Relaxed structures from a DFT study of the reaction N-H* + SiMe(NMe2)3 → N-SiMe(NMe2)2* + HNMe2 (first ligand exchange) on β-Si3N4(0001) with 6.0 NH2 and 6.0 NH per nm²

They can include metastable forms and reference structures, such as a clean host or a free molecule. Learned potentials proposed many of the starting structures, and made any amorphous part.

A molecule (C7H21N3Si), relaxed in r2SCAN+rVV10:
32
C7H21N3Si
Si -0.477 -0.225 -0.129
C -2.118 -1 -0.571
H -2.4 -1.769 0.151
H -2.085 -1.47 -1.556
H -2.917 -0.258 -0.59
C 0.681 -2.704 0.32
N 0.77 -1.401 -0.301
C 2.111 -1.072 -0.728
H 1.01 -3.491 -0.37
H 1.307 -2.779 1.223
H -0.347 -2.923 0.612
H 2.479 -1.803 -1.46
H 2.827 -1.065 0.11
H 2.129 -0.088 -1.195
C -0.263 0.973 -2.62
N -0.174 1.103 -1.182
C 0.536 2.292 -0.769
H -0.781 1.834 -3.061
H 0.729 0.909 -3.094
H -0.817 0.074 -2.892
H 1.571 2.314 -1.148
H 0.036 3.195 -1.141
H 0.575 2.349 0.319
C -1.59 1.192 1.976
N -0.531 0.33 1.5
C 0.613 0.307 2.384
H -1.264 2.24 2.067
H -1.943 0.873 2.965
H -2.441 1.17 1.294
H 1.063 1.304 2.513
H 0.33 -0.051 3.382
H 1.38 -0.36 1.99

A slab (C7H66N72Si46), relaxed in r2SCAN+rVV10 with the first 60 atoms held:
191
Lattice="13.1581 0 0 -6.5791 11.3953 0 0 0 27.5" pbc="T T F"
H 10.907 0.976 6
H 6.859 1.361 6
H 1.971 1.461 6
H 4.328 4.775 6
H 0.28 5.159 6
H 8.55 5.26 6
H -2.251 8.573 6
H 6.859 8.958 6
H 1.971 9.058 6
H 4.546 1.866 6.36
H -0.657 2.727 6.36
H 9.269 3.005 6.359
H -2.033 5.664 6.36
H 5.922 6.525 6.36
H 2.689 6.803 6.359
H 4.546 9.463 6.36
H -0.657 10.323 6.36
H -3.89 10.602 6.359
N 8.772 0 7.197
Si 10.487 0.212 7.197
Si 7.731 1.379 7.197
Si 1.52 2.207 7.197
N -0.203 2.392 7.197
N 4.609 2.426 7.197
N 8.752 2.779 7.197
N 2.193 3.798 7.197
Si 3.908 4.011 7.197
Si 1.152 5.177 7.197
Si 8.099 6.006 7.197
N -1.97 6.225 7.197
N 6.376 6.191 7.197
N 2.173 6.577 7.197
N -4.386 7.597 7.197
Si -2.672 7.809 7.197
Si 7.731 8.975 7.197
Si 1.52 9.804 7.197
N -0.203 9.989 7.197
N 4.609 10.023 7.197
N -4.406 10.375 7.197
N 4.386 0 8.649
N 10.985 1.02 8.649
N 1.97 1.372 8.649
N 6.783 1.406 8.649
Si 5.059 1.591 8.649
Si -1.152 2.42 8.649
Si 9.251 3.586 8.649
N -2.193 3.799 8.649
N 4.406 4.818 8.649
N 0.203 5.205 8.649
N 8.549 5.171 8.649
Si -1.52 5.389 8.649
Si 5.427 6.218 8.649
Si 2.672 7.384 8.649
N 4.386 7.597 8.649
N -2.173 8.617 8.649
N 1.97 8.969 8.649
N 6.782 9.003 8.649
Si 5.059 9.188 8.649
Si -1.152 10.017 8.649
Si -3.908 11.183 8.649
N 8.772 -0.001 10.131
Si 10.493 0.2 10.102
Si 7.739 1.39 10.101
Si 1.506 2.208 10.102
N -0.219 2.393 10.094
N 4.617 2.413 10.094
N 8.76 2.793 10.095
N 2.193 3.799 10.132
Si 3.914 3.998 10.101
Si 1.159 5.189 10.102
Si 8.085 6.006 10.102
N -1.961 6.212 10.095
N 6.36 6.191 10.094
N 2.181 6.59 10.094
N -4.386 7.597 10.132
Si -2.665 7.797 10.102
Si 7.737 8.987 10.102
Si 1.506 9.804 10.102
N -0.219 9.988 10.094
N 4.617 10.01 10.095
N -4.399 10.389 10.094
N 4.385 -0.001 11.646
N 10.991 1.004 11.555
N 1.952 1.376 11.556
N 6.795 1.421 11.555
Si 5.075 1.585 11.554
Si -1.163 2.409 11.555
Si 9.247 3.603 11.556
N -2.193 3.8 11.649
N 4.414 4.799 11.556
N 0.217 5.22 11.558
N 8.53 5.175 11.557
Si -1.504 5.387 11.558
Si 5.416 6.207 11.555
Si 2.668 7.399 11.555
N 4.386 7.598 11.649
N -2.167 8.599 11.557
N 1.949 8.971 11.557
N 6.794 9.018 11.557
Si 5.074 9.185 11.558
Si -1.163 10.006 11.556
Si -3.913 11.198 11.556
N -0.154 2.426 12.935
N 4.563 2.446 12.936
N 8.755 2.727 12.938
N 6.421 6.221 12.938
N -2.019 6.251 12.94
N 2.188 6.511 12.935
N -0.159 10.028 12.938
N 4.558 10.05 12.94
N -4.405 10.321 12.938
Si 10.476 0.231 13.02
Si 7.724 1.366 13.018
Si 1.539 2.207 13.02
Si 3.902 4.02 13.017
Si 1.148 5.156 13.019
Si 8.115 6.007 13.02
Si -2.685 7.824 13.019
Si 7.722 8.96 13.02
Si 1.537 9.809 13.02
N 8.771 0.003 13.184
N 2.198 3.795 13.186
N 8.77 7.597 13.185
H 4.147 1.814 13.619
H 9.514 2.675 13.618
H -0.494 3.101 13.618
H -2.44 5.618 13.62
H 2.952 6.452 13.607
H 6.081 6.899 13.619
H 4.129 9.419 13.618
H -3.649 10.276 13.621
H -0.492 10.722 13.608
N 10.922 1.142 14.418
N 6.724 1.298 14.428
N 2.095 1.373 14.428
N 4.354 4.916 14.425
N 0.146 5.092 14.426
N 8.67 5.177 14.43
H 1.813 7.976 14.442
N -2.24 8.732 14.422
N 2.087 8.95 14.411
N 6.719 8.894 14.429
H 11.903 1.352 14.533
H 5.336 5.122 14.546
H -0.527 5.835 14.55
H -1.26 8.956 14.523
H 1.781 0.423 14.56
H 6.063 2.049 14.567
H 8.375 4.22 14.56
H 6.058 9.647 14.559
H 10.517 0.803 15.28
H 7.227 1.083 15.278
H 2.025 1.909 15.283
H 3.938 4.58 15.282
H 0.643 4.897 15.284
H 8.604 5.708 15.287
H -2.635 8.392 15.288
H 7.218 8.689 15.284
H 1.886 9.39 15.303
H 0.012 7.783 16.135
H 3.901 7.931 16.138
H -0.233 10.33 16.221
H 3.856 10.2 16.373
H 3.187 6.382 16.572
C 3.847 7.187 16.933
H 4.847 6.752 17.06
H 9.516 0.072 17.192
C 0.357 7.844 17.176
H 1.054 7.024 17.348
C 0.106 10.24 17.263
N 0.999 9.113 17.441
C 3.532 10.564 17.351
H 0.604 11.172 17.538
H -0.522 7.687 17.822
H -0.793 10.151 17.891
H 4.424 10.852 17.91
N 3.366 7.762 18.174
Si 2.525 9.262 18.232
H 2.62 5.943 18.974
C 3.282 6.785 19.236
H 4.27 6.361 19.456
H 0.263 9.116 19.895
N 2.258 9.74 19.863
H 2.899 7.244 20.148
H 4.241 10.357 20.161
C 1.043 9.437 20.585
C 3.339 10.145 20.736
H 0.678 10.319 21.129
H 1.19 8.637 21.328
H 3.076 11.051 21.297
H 3.589 9.365 21.471

A slab (C7H66N72Si46), relaxed in r2SCAN+rVV10 with the first 60 atoms held:
191
Lattice="13.1581 0 0 -6.5791 11.3953 0 0 0 27.5" pbc="T T F"
H 10.907 0.976 6
H 6.859 1.361 6
H 1.971 1.461 6
H 4.328 4.775 6
H 0.28 5.159 6
H 8.55 5.26 6
H -2.251 8.573 6
H 6.859 8.958 6
H 1.971 9.058 6
H 4.546 1.866 6.36
H -0.657 2.727 6.36
H 9.269 3.005 6.359
H -2.033 5.664 6.36
H 5.922 6.525 6.36
H 2.689 6.803 6.359
H 4.546 9.463 6.36
H -0.657 10.323 6.36
H -3.89 10.602 6.359
N 8.772 0 7.197
Si 10.487 0.212 7.197
Si 7.731 1.379 7.197
Si 1.52 2.207 7.197
N -0.203 2.392 7.197
N 4.609 2.426 7.197
N 8.752 2.779 7.197
N 2.193 3.798 7.197
Si 3.908 4.011 7.197
Si 1.152 5.177 7.197
Si 8.099 6.006 7.197
N -1.97 6.225 7.197
N 6.376 6.191 7.197
N 2.173 6.577 7.197
N -4.386 7.597 7.197
Si -2.672 7.809 7.197
Si 7.731 8.975 7.197
Si 1.52 9.804 7.197
N -0.203 9.989 7.197
N 4.609 10.023 7.197
N -4.406 10.375 7.197
N 4.386 0 8.649
N 10.985 1.02 8.649
N 1.97 1.372 8.649
N 6.783 1.406 8.649
Si 5.059 1.591 8.649
Si -1.152 2.42 8.649
Si 9.251 3.586 8.649
N -2.193 3.799 8.649
N 4.406 4.818 8.649
N 0.203 5.205 8.649
N 8.549 5.171 8.649
Si -1.52 5.389 8.649
Si 5.427 6.218 8.649
Si 2.672 7.384 8.649
N 4.386 7.597 8.649
N -2.173 8.617 8.649
N 1.97 8.969 8.649
N 6.782 9.003 8.649
Si 5.059 9.188 8.649
Si -1.152 10.017 8.649
Si -3.908 11.183 8.649
N 8.772 -0.001 10.132
Si 10.493 0.2 10.103
Si 7.738 1.39 10.102
Si 1.506 2.207 10.102
N -0.219 2.391 10.095
N 4.616 2.413 10.093
N 8.76 2.792 10.094
N 2.193 3.798 10.132
Si 3.914 3.998 10.101
Si 1.159 5.189 10.102
Si 8.085 6.006 10.102
N -1.961 6.212 10.095
N 6.36 6.19 10.094
N 2.181 6.591 10.094
N -4.386 7.597 10.132
Si -2.665 7.797 10.102
Si 7.738 8.987 10.102
Si 1.505 9.804 10.102
N -0.219 9.989 10.094
N 4.618 10.01 10.095
N -4.399 10.389 10.094
N 4.384 -0.001 11.645
N 10.99 1.002 11.557
N 1.95 1.375 11.557
N 6.795 1.422 11.555
Si 5.075 1.585 11.553
Si -1.163 2.408 11.556
Si 9.247 3.602 11.556
N -2.192 3.798 11.648
N 4.413 4.799 11.557
N 0.217 5.219 11.557
N 8.532 5.175 11.556
Si -1.503 5.385 11.556
Si 5.417 6.207 11.556
Si 2.668 7.4 11.554
N 4.387 7.597 11.648
N -2.166 8.599 11.557
N 1.948 8.972 11.557
N 6.795 9.017 11.557
Si 5.075 9.185 11.558
Si -1.164 10.006 11.556
Si -3.913 11.197 11.556
N -0.156 2.422 12.937
N 4.557 2.446 12.934
N 8.755 2.726 12.937
N -2.017 6.249 12.938
N 6.423 6.219 12.938
N 2.189 6.508 12.932
N -0.16 10.028 12.937
N 4.558 10.048 12.94
N -4.404 10.32 12.938
Si 10.475 0.228 13.022
Si 7.722 1.367 13.019
Si 1.537 2.206 13.02
Si 3.899 4.019 13.017
Si 1.147 5.156 13.019
Si 8.117 6.007 13.019
Si -2.68 7.823 13.02
Si 7.724 8.958 13.02
Si 1.534 9.81 13.021
N 8.77 0.004 13.19
N 2.195 3.794 13.188
N -4.385 7.596 13.184
H 4.14 1.812 13.616
H 9.513 2.679 13.618
H -0.497 3.098 13.62
H -2.435 5.616 13.62
H 2.959 6.448 13.599
H 6.084 6.897 13.62
H 4.126 9.414 13.613
H -3.647 10.277 13.62
H -0.498 10.71 13.616
N 10.922 1.137 14.424
N 6.713 1.307 14.421
N 2.095 1.372 14.428
N 4.35 4.916 14.425
N 0.145 5.096 14.427
N 8.677 5.175 14.428
H 1.824 7.968 14.432
N -2.238 8.725 14.427
N 2.093 8.941 14.397
N 6.722 8.886 14.427
H 11.904 1.337 14.549
H 6.043 2.053 14.537
H 5.333 5.12 14.543
H 1.78 0.421 14.561
H 8.367 4.223 14.562
H -0.526 5.841 14.551
H -1.259 8.94 14.552
H 6.052 9.631 14.559
H 10.499 0.822 15.285
H 7.204 1.111 15.281
H 2.028 1.907 15.283
H 3.936 4.578 15.283
H 0.634 4.89 15.286
H 8.614 5.711 15.282
H -2.658 8.397 15.285
H 7.222 8.691 15.284
H 1.984 9.369 15.306
H 2.399 6.576 15.975
H 4.267 9.869 16.15
H 2.235 11.221 16.487
H 0.32 7.729 16.618
H 3.916 7.058 16.726
C 2.861 6.865 16.927
H 0.583 11.143 17.118
H 5.345 8.971 17.206
C 4.574 9.745 17.192
C 8.202 0.011 17.374
N 2.216 8.037 17.478
H 5.033 10.68 17.521
H 8.228 1.091 17.576
H 2.794 5.995 17.603
C 0.783 7.891 17.602
H 0.349 8.791 18.04
H 0.503 7.035 18.238
Si 3.123 9.269 18.268
N 2.12 10.652 18.503
H 0.305 10.648 19.61
C 1.373 10.898 19.716
N 3.693 8.694 19.786
H 2.326 7.118 19.901
H 8.008 0.561 20.003
H 5.149 10.191 19.954
C 3.029 7.654 20.539
H 1.78 10.303 20.534
C 4.659 9.433 20.567
H 3.755 6.929 20.929
H 5.437 8.767 20.963
H 2.471 8.052 21.401
H 4.198 9.945 21.426

A slab (C7H66N72Si46), relaxed in r2SCAN+rVV10 with the first 60 atoms held:
191
Lattice="13.1581 0 0 -6.5791 11.3953 0 0 0 27.5" pbc="T T F"
H 10.907 0.976 6
H 6.859 1.361 6
H 1.971 1.461 6
H 4.328 4.775 6
H 0.28 5.159 6
H 8.55 5.26 6
H -2.251 8.573 6
H 6.859 8.958 6
H 1.971 9.058 6
H 4.546 1.866 6.36
H -0.657 2.727 6.36
H 9.269 3.005 6.359
H -2.033 5.664 6.36
H 5.922 6.525 6.36
H 2.689 6.803 6.359
H 4.546 9.463 6.36
H -0.657 10.323 6.36
H -3.89 10.602 6.359
N 8.772 0 7.197
Si 10.487 0.212 7.197
Si 7.731 1.379 7.197
Si 1.52 2.207 7.197
N -0.203 2.392 7.197
N 4.609 2.426 7.197
N 8.752 2.779 7.197
N 2.193 3.798 7.197
Si 3.908 4.011 7.197
Si 1.152 5.177 7.197
Si 8.099 6.006 7.197
N -1.97 6.225 7.197
N 6.376 6.191 7.197
N 2.173 6.577 7.197
N -4.386 7.597 7.197
Si -2.672 7.809 7.197
Si 7.731 8.975 7.197
Si 1.52 9.804 7.197
N -0.203 9.989 7.197
N 4.609 10.023 7.197
N -4.406 10.375 7.197
N 4.386 0 8.649
N 10.985 1.02 8.649
N 1.97 1.372 8.649
N 6.783 1.406 8.649
Si 5.059 1.591 8.649
Si -1.152 2.42 8.649
Si 9.251 3.586 8.649
N -2.193 3.799 8.649
N 4.406 4.818 8.649
N 0.203 5.205 8.649
N 8.549 5.171 8.649
Si -1.52 5.389 8.649
Si 5.427 6.218 8.649
Si 2.672 7.384 8.649
N 4.386 7.597 8.649
N -2.173 8.617 8.649
N 1.97 8.969 8.649
N 6.782 9.003 8.649
Si 5.059 9.188 8.649
Si -1.152 10.017 8.649
Si -3.908 11.183 8.649
N 8.772 0 10.133
Si 10.493 0.2 10.103
Si 7.738 1.39 10.102
Si 1.506 2.207 10.102
N -0.219 2.391 10.094
N 4.617 2.413 10.094
N 8.76 2.792 10.095
N 2.193 3.798 10.133
Si 3.914 3.998 10.101
Si 1.159 5.189 10.102
Si 8.085 6.006 10.102
N -1.962 6.212 10.095
N 6.36 6.19 10.095
N 2.181 6.59 10.094
N -4.386 7.597 10.132
Si -2.665 7.798 10.102
Si 7.738 8.987 10.102
Si 1.506 9.804 10.102
N -0.219 9.989 10.094
N 4.617 10.01 10.095
N -4.399 10.389 10.095
N 10.991 1.002 11.557
N 1.951 1.375 11.557
N 6.795 1.421 11.556
Si 5.075 1.584 11.553
Si -1.163 2.409 11.556
Si 9.246 3.602 11.556
N -2.193 3.799 11.649
N 4.412 4.8 11.555
N 0.216 5.218 11.557
N 8.531 5.175 11.557
Si -1.505 5.386 11.556
Si 5.416 6.207 11.556
Si 2.667 7.4 11.555
N 4.386 7.597 11.649
N -2.167 8.599 11.557
N 1.949 8.972 11.557
N 6.794 9.017 11.557
Si 5.074 9.185 11.557
Si -1.162 10.005 11.557
Si -3.912 11.197 11.556
N -2.193 11.394 11.647
N -0.156 2.424 12.936
N 4.555 2.447 12.933
N 8.755 2.725 12.938
N 6.421 6.22 12.938
N -2.02 6.25 12.938
N 2.186 6.508 12.932
N -0.156 10.024 12.938
N 4.558 10.048 12.94
N -4.404 10.321 12.939
Si 10.477 0.229 13.022
Si 7.722 1.365 13.02
Si 1.537 2.207 13.021
Si 3.898 4.021 13.015
Si 1.144 5.156 13.019
Si 8.116 6.008 13.019
Si -2.682 7.825 13.019
Si 7.723 8.959 13.02
Si 1.539 9.807 13.023
N 8.772 0.003 13.194
N 2.194 3.796 13.191
N -4.387 7.597 13.184
H 4.137 1.814 13.614
H 9.512 2.679 13.619
H -0.495 3.103 13.617
H -2.439 5.617 13.619
H 2.951 6.449 13.604
H 6.08 6.894 13.623
H 4.125 9.414 13.611
H -3.648 10.274 13.621
H -0.495 10.705 13.618
N 10.93 1.135 14.423
N 6.708 1.308 14.419
N 2.095 1.374 14.43
N 4.353 4.917 14.423
N 0.139 5.095 14.424
N 8.674 5.175 14.428
H 1.822 7.966 14.44
N -2.24 8.729 14.425
N 2.103 8.937 14.396
N 6.72 8.893 14.429
H 11.911 1.345 14.538
H 6.037 2.054 14.53
H 5.336 5.116 14.543
H -1.26 8.944 14.54
H 6.05 9.64 14.548
H 1.784 0.422 14.563
H 8.365 4.223 14.56
H -0.532 5.839 14.552
H 10.517 0.814 15.287
H 7.191 1.11 15.283
H 2.029 1.91 15.283
H 3.938 4.572 15.277
H 0.628 4.884 15.283
H 8.607 5.71 15.283
H -2.637 8.377 15.286
H 7.226 8.711 15.285
H 2.052 9.376 15.307
H 3.158 7.356 16.243
H 2.139 11.385 16.194
H 0.167 8.004 16.288
H 4.25 9.946 16.369
H 2.408 5.79 16.581
C 3.054 6.579 17.002
H 4.046 6.137 17.157
C 1.875 11.043 17.205
C -0.065 8.263 17.325
H -0.724 9.134 17.308
H 0.786 10.992 17.262
C 3.914 9.781 17.403
N 2.468 9.75 17.481
H -0.63 7.426 17.745
H 4.333 8.838 17.75
H 8.794 0.416 17.916
H 4.332 10.591 18.02
N 2.529 7.115 18.241
Si 1.533 8.524 18.256
H 1.742 5.277 18.967
C 2.407 6.103 19.268
H 3.387 5.663 19.495
H -0.841 8.313 19.879
N 1.149 8.969 19.872
H 2.012 6.538 20.187
H 3.081 9.716 20.174
C -0.066 8.629 20.576
C 2.195 9.446 20.752
H -0.448 9.495 21.132
H 0.086 7.818 21.305
H 1.867 10.335 21.305
H 2.494 8.689 21.493

A slab (C7H66N72Si46), relaxed in r2SCAN+rVV10 with the first 60 atoms held:
191
Lattice="13.1581 0 0 -6.5791 11.3953 0 0 0 27.5" pbc="T T F"
H 10.907 0.976 6
H 6.859 1.361 6
H 1.971 1.461 6
H 4.328 4.775 6
H 0.28 5.159 6
H 8.55 5.26 6
H -2.251 8.573 6
H 6.859 8.958 6
H 1.971 9.058 6
H 4.546 1.866 6.36
H -0.657 2.727 6.36
H 9.268 3.005 6.359
H -2.033 5.664 6.36
H 5.922 6.525 6.36
H 2.69 6.803 6.359
H 4.546 9.463 6.36
H -0.657 10.323 6.36
H -3.89 10.602 6.359
N 8.772 0 7.197
Si 10.487 0.212 7.197
Si 7.731 1.378 7.197
Si 1.52 2.207 7.197
N -0.203 2.392 7.197
N 4.609 2.426 7.197
N 8.752 2.779 7.197
N 2.193 3.798 7.197
Si 3.908 4.011 7.197
Si 1.152 5.177 7.197
Si 8.099 6.006 7.197
N -1.97 6.225 7.197
N 6.376 6.19 7.197
N 2.173 6.577 7.197
N -4.386 7.597 7.197
Si -2.672 7.809 7.197
Si 7.731 8.975 7.197
Si 1.52 9.804 7.197
N -0.203 9.989 7.197
N 4.609 10.023 7.197
N -4.406 10.375 7.197
N 4.386 0 8.649
N 10.985 1.02 8.649
N 1.97 1.372 8.649
N 6.782 1.406 8.649
Si 5.059 1.591 8.649
Si -1.152 2.42 8.649
Si 9.251 3.586 8.649
N -2.193 3.798 8.649
N 4.406 4.818 8.649
N 0.203 5.205 8.649
N 8.549 5.171 8.649
Si -1.52 5.39 8.649
Si 5.427 6.218 8.649
Si 2.672 7.384 8.649
N 4.386 7.597 8.649
N -2.173 8.617 8.649
N 1.97 8.969 8.649
N 6.782 9.003 8.649
Si 5.059 9.188 8.649
Si -1.152 10.017 8.649
Si -3.908 11.183 8.649
N 8.772 0 10.132
Si 10.493 0.2 10.103
Si 7.738 1.391 10.102
Si 1.506 2.208 10.102
N -0.219 2.392 10.095
N 4.616 2.413 10.093
N 8.76 2.792 10.095
N 2.193 3.798 10.131
Si 3.914 3.998 10.101
Si 1.159 5.189 10.103
Si 8.085 6.006 10.103
N -1.962 6.212 10.095
N 6.36 6.19 10.095
N 2.181 6.591 10.095
N -4.386 7.597 10.132
Si -2.665 7.798 10.103
Si 7.737 8.987 10.102
Si 1.505 9.804 10.104
N -0.219 9.988 10.094
N 4.617 10.01 10.095
N -4.4 10.389 10.094
N 10.99 1.002 11.558
N 1.949 1.374 11.557
N 6.794 1.424 11.555
Si 5.073 1.584 11.551
Si -1.164 2.408 11.556
Si 9.248 3.602 11.556
N -2.192 3.799 11.647
N 4.413 4.799 11.556
N 0.217 5.22 11.558
N 8.531 5.175 11.557
Si -1.503 5.386 11.557
Si 5.416 6.207 11.557
Si 2.667 7.402 11.557
N -2.166 8.598 11.558
N 1.948 8.973 11.56
N 6.794 9.019 11.558
Si 5.074 9.185 11.558
Si -1.163 10.005 11.556
Si -3.912 11.197 11.555
N -2.194 11.393 11.643
N 4.386 7.597 11.65
N -0.159 2.422 12.937
N 4.547 2.442 12.93
N 8.76 2.725 12.938
N -2.017 6.248 12.939
N 6.422 6.221 12.939
N 2.186 6.512 12.935
N -0.159 10.028 12.938
N 4.554 10.047 12.94
N -4.401 10.32 12.938
Si 10.475 0.228 13.022
Si 7.723 1.368 13.018
Si 1.534 2.206 13.02
Si 3.895 4.018 13.014
Si 1.145 5.158 13.021
Si 8.117 6.007 13.02
Si -2.68 7.822 13.021
Si 7.726 8.96 13.019
Si 1.536 9.809 13.027
N 8.769 0.006 13.192
N 2.191 3.794 13.187
N -4.385 7.597 13.186
H 4.123 1.808 13.607
H 9.518 2.676 13.618
H -0.5 3.097 13.62
H -2.434 5.615 13.622
H 2.949 6.457 13.609
H 6.085 6.902 13.619
H 4.111 9.417 13.61
H -3.644 10.278 13.62
H -0.5 10.71 13.615
N 10.929 1.125 14.429
N 6.702 1.328 14.414
N 2.092 1.372 14.429
N 4.351 4.907 14.422
N 0.148 5.096 14.431
N 8.675 5.174 14.428
N -2.231 8.721 14.428
N 6.72 8.896 14.423
N 2.097 8.958 14.41
H 11.912 1.33 14.544
H 6.019 2.069 14.484
H 5.333 5.118 14.538
H 1.825 7.986 14.474
H -1.249 8.926 14.548
H 6.04 9.634 14.538
H 1.777 0.422 14.563
H 8.369 4.219 14.555
H -0.523 5.839 14.569
H 10.522 0.78 15.288
H 7.191 1.199 15.288
H 2.027 1.908 15.283
H 3.945 4.563 15.281
H 0.633 4.866 15.286
H 8.601 5.704 15.286
H -2.647 8.388 15.288
H 7.202 8.693 15.287
H 2.014 9.417 15.312
H 4.383 7.802 15.585
H -0.115 10.435 16.042
H 8.668 0.232 16.264
H 3.208 6.727 16.335
C 4.09 7.336 16.533
H 4.904 6.661 16.835
H 0.909 6.968 16.874
H 5.229 9.782 16.957
C 0.034 10.015 17.045
H -0.402 9.017 17.056
C 2.082 11.258 17.3
N 1.442 9.962 17.381
N 3.826 8.312 17.572
H 3.118 11.2 17.638
H -0.535 10.645 17.747
C 4.97 9.16 17.828
H 8.151 0.617 17.919
C 1.186 7.135 17.919
H 5.855 8.552 18.065
Si 2.251 8.65 18.166
H 1.714 6.247 18.275
H 0.262 7.217 18.497
H 4.777 9.817 18.677
N 2.496 9.112 19.808
H 0.923 10.493 19.819
H 4.045 7.743 20.123
C 1.568 9.963 20.52
C 3.369 8.376 20.698
H 2.104 10.711 21.121
H 0.927 9.393 21.209
H 3.976 9.059 21.308
H 2.805 7.735 21.392

A slab (C5H59N71Si46), relaxed in r2SCAN+rVV10 with the first 60 atoms held:
181
Lattice="13.1581 0 0 -6.5791 11.3953 0 0 0 27.5" pbc="T T F"
H 10.907 0.976 6
H 6.859 1.361 6
H 1.971 1.461 6
H 4.328 4.775 6
H 0.28 5.159 6
H 8.55 5.26 6
H -2.251 8.573 6
H 6.859 8.958 6
H 1.971 9.058 6
H 4.546 1.866 6.36
H -0.657 2.727 6.36
H 9.269 3.005 6.359
H -2.033 5.664 6.36
H 5.922 6.525 6.36
H 2.689 6.803 6.359
H 4.546 9.463 6.36
H -0.657 10.323 6.36
H -3.89 10.602 6.359
N 8.772 0 7.197
Si 10.487 0.212 7.197
Si 7.731 1.379 7.197
Si 1.52 2.207 7.197
N -0.203 2.392 7.197
N 4.609 2.426 7.197
N 8.752 2.779 7.197
N 2.193 3.798 7.197
Si 3.908 4.011 7.197
Si 1.152 5.177 7.197
Si 8.099 6.006 7.197
N -1.97 6.225 7.197
N 6.376 6.191 7.197
N 2.173 6.577 7.197
N -4.386 7.597 7.197
Si -2.672 7.809 7.197
Si 7.731 8.975 7.197
Si 1.52 9.804 7.197
N -0.203 9.989 7.197
N 4.609 10.023 7.197
N -4.406 10.375 7.197
N 4.386 0 8.649
N 10.985 1.02 8.649
N 1.97 1.372 8.649
N 6.783 1.406 8.649
Si 5.059 1.591 8.649
Si -1.152 2.42 8.649
Si 9.251 3.586 8.649
N -2.193 3.799 8.649
N 4.406 4.818 8.649
N 0.203 5.205 8.649
N 8.549 5.171 8.649
Si -1.52 5.389 8.649
Si 5.427 6.218 8.649
Si 2.672 7.384 8.649
N 4.386 7.597 8.649
N -2.173 8.617 8.649
N 1.97 8.969 8.649
N 6.782 9.003 8.649
Si 5.059 9.188 8.649
Si -1.152 10.017 8.649
Si -3.908 11.183 8.649
Si 10.492 0.2 10.104
Si 7.74 1.389 10.102
Si 1.504 2.208 10.101
N -0.22 2.391 10.094
N 4.617 2.414 10.091
N 8.763 2.791 10.094
N 2.192 3.8 10.131
Si 3.913 3.998 10.099
Si 1.158 5.191 10.102
Si 8.085 6.006 10.102
N -1.962 6.212 10.094
N 6.36 6.19 10.095
N 2.18 6.593 10.097
N -4.386 7.596 10.131
Si -2.664 7.798 10.101
Si 7.738 8.986 10.1
Si 1.506 9.8 10.113
N -0.217 9.987 10.094
N 4.614 10.007 10.097
N -4.4 10.387 10.091
N 2.193 11.392 10.137
Si 5.078 1.584 11.548
Si -3.91 11.2 11.548
N 4.386 0.001 11.635
N 10.99 0.999 11.561
N 1.95 1.374 11.552
N 6.798 1.425 11.555
Si -1.164 2.407 11.556
Si 9.249 3.601 11.556
N -2.191 3.8 11.647
N 4.413 4.797 11.555
N 0.215 5.223 11.556
N 8.528 5.172 11.557
Si -1.506 5.388 11.557
Si 5.416 6.204 11.556
Si 2.665 7.401 11.561
N -2.163 8.6 11.554
N 1.939 8.969 11.581
N 6.792 9.016 11.553
Si 5.072 9.18 11.557
Si -1.162 10.009 11.553
N 4.384 7.593 11.651
N -0.156 2.425 12.934
N 4.548 2.439 12.926
N 8.768 2.719 12.936
N 6.418 6.219 12.941
N -2.022 6.253 12.941
N 2.192 6.501 12.943
N -0.164 10.047 12.938
N 4.555 10.042 12.939
N -4.397 10.324 12.926
Si 10.477 0.223 13.027
Si 7.724 1.367 13.022
Si 1.536 2.202 13.017
Si 3.897 4.011 13.01
Si 1.143 5.146 13.016
Si 8.114 6.008 13.018
Si -2.687 7.83 13.014
Si 7.729 8.968 13.009
Si 1.526 9.811 13.057
N 8.772 0.001 13.206
N 2.195 3.79 13.178
N 8.768 7.597 13.175
H 4.125 1.805 13.604
H 9.523 2.675 13.62
H -0.486 3.108 13.617
H -2.459 5.621 13.612
H 2.98 6.396 13.585
H 6.082 6.9 13.621
H -3.641 10.271 13.609
H -0.503 10.738 13.607
H 4.224 9.416 13.67
H 1.802 7.913 14.262
N 10.953 1.117 14.428
N 6.693 1.344 14.403
N 2.095 1.368 14.424
N 4.344 4.903 14.42
N 0.135 5.069 14.415
N 8.677 5.177 14.424
N -2.262 8.758 14.407
N 6.75 8.916 14.428
H 1.789 0.414 14.55
H 11.937 1.34 14.494
H 6.012 2.088 14.455
H 5.325 5.113 14.546
H -0.562 5.793 14.51
N 1.938 8.907 14.466
H -1.293 9.022 14.508
H 8.375 4.222 14.556
H 6.074 9.65 14.584
H 10.618 0.719 15.295
H 7.165 1.212 15.285
H 2.018 1.898 15.28
H 3.923 4.57 15.277
H 0.645 4.946 15.28
H 8.617 5.707 15.282
H -2.645 8.419 15.278
H 7.276 8.719 15.268
H -0.109 7.669 15.659
H 3.955 7.052 15.753
Si 2.293 9.208 16.114
H 8.811 0.344 16.179
H 5.545 7.655 16.192
C 4.491 7.659 16.484
N 3.968 9.014 16.504
H 0.68 10.979 16.538
C 0.067 7.654 16.732
C 1.76 10.901 16.692
N 1.444 7.99 17.02
H 5.77 9.955 17.033
H -0.169 6.646 17.1
H -0.65 8.346 17.21
C 4.726 9.889 17.367
H 4.315 10.899 17.361
H 4.404 7.163 17.465
H 1.943 11.011 17.765
C 1.726 7.895 18.439
H 4.746 9.543 18.415
H 2.751 8.205 18.648
H 1.607 6.863 18.791
H 1.054 8.525 19.044
